Relaxed structures: R-3c AlF3(01-12) on P-31m Li2ZrF6(10-10)

1 cell of AlF3(01-12) on 1 of Li2ZrF6(10-10), with [2-1-10] along [0001]; the film is strained by −1.8% and −3.9% in the plane and −0.6% along its normal. The learned potential PET-MAD placed the film on the substrate, for up to three pairs of terminations. DFT then relaxed up to 6 Å on each side of the interface, with the rest of the substrate held and the rest of the film rigid, and the same atoms of each slab alone.

The slab of P-31m Li2ZrF6(10-10) alone (30 F, 10 Li and 5 Zr atoms), relaxed in r2SCAN+rVV10:
45
Lattice="4.6105 0 0 0 4.9053 0 0 0 33.6" pbc="T T F"
F 1.221 0.965 6.845
F 3.382 3.938 6.845
Li 4.609 2.456 7.008
Zr 2.304 0.001 8.237
F 3.539 1.601 8.266
F 1.069 3.304 8.27
F 1.124 0.809 9.678
Li 4.61 2.457 9.736
F 3.484 4.094 9.678
Li 4.609 0 11.119
F 3.489 1.637 11.126
F 1.121 3.268 11.125
F 1.115 0.816 12.551
Zr 2.305 2.453 12.551
F 3.496 4.089 12.551
Li 0 0 13.967
F 3.496 1.635 13.968
F 1.115 3.271 13.968
F 1.115 0.818 15.382
Li 0 2.453 15.383
F 3.496 4.087 15.382
Zr 2.305 0 16.799
F 3.496 1.636 16.799
F 1.115 3.269 16.799
F 1.115 0.818 18.216
Li 0 2.453 18.215
F 3.496 4.087 18.216
Li 0 0 19.631
F 3.496 1.635 19.63
F 1.115 3.271 19.63
F 1.115 0.816 21.047
Zr 2.305 2.453 21.047
F 3.496 4.089 21.047
Li 0 0 22.486
F 3.493 1.641 22.467
F 1.117 3.265 22.466
F 1.129 0.813 23.911
Li 0 2.453 23.863
F 3.482 4.093 23.912
F 3.539 1.602 25.328
F 1.071 3.304 25.328
Zr 2.305 0.001 25.356
Li 0 2.454 26.593
F 1.221 0.956 26.747
F 3.389 3.95 26.747

The strained slab of R-3c AlF3(01-12) alone (12 Al and 36 F atoms), relaxed in r2SCAN+rVV10:
48
Lattice="4.6105 0 0 0 4.9053 0 0 0 34.56" pbc="T T F"
F 2.326 1.33 6.962
F 0.222 2.186 8.234
F 0.728 4.594 8.179
Al 1.712 1.189 8.504
Al 4.059 3.615 8.857
F 3.112 0.162 9.066
F 2.574 2.707 9.079
F 1.185 1.039 10.341
F 0.036 3.489 10.482
F 3.175 1.843 11.701
F 2.581 4.288 11.699
Al 1.711 0.895 12.076
Al 4.024 3.344 12.165
F 0.262 4.864 12.539
F 0.872 2.397 12.551
F 2.241 0.739 13.838
F 3.463 3.192 13.839
F 0.252 1.589 15.152
F 0.839 4.042 15.153
Al 1.699 0.644 15.556
Al 4.004 3.096 15.556
F 2.557 2.152 15.961
F 3.146 4.604 15.961
F 1.158 0.545 17.274
F 4.546 2.998 17.273
F 3.144 1.396 18.588
F 2.557 3.848 18.587
Al 1.699 0.449 18.991
Al 4.004 2.902 18.991
F 0.841 1.957 19.396
F 0.252 4.41 19.396
F 2.241 0.351 20.708
F 3.463 2.804 20.709
F 0.252 1.201 22.022
F 0.839 3.654 22.023
Al 1.705 0.251 22.393
Al 4.014 2.698 22.479
F 2.551 1.749 22.858
F 3.144 4.208 22.858
F 1.083 0.108 24.077
F 4.542 2.558 24.219
F 3.158 0.893 25.484
F 2.618 3.439 25.506
Al 1.668 4.892 25.703
Al 4.018 2.412 26.063
F 0.899 1.413 26.34
F 0.391 3.908 26.387
F 3.405 2.266 27.612
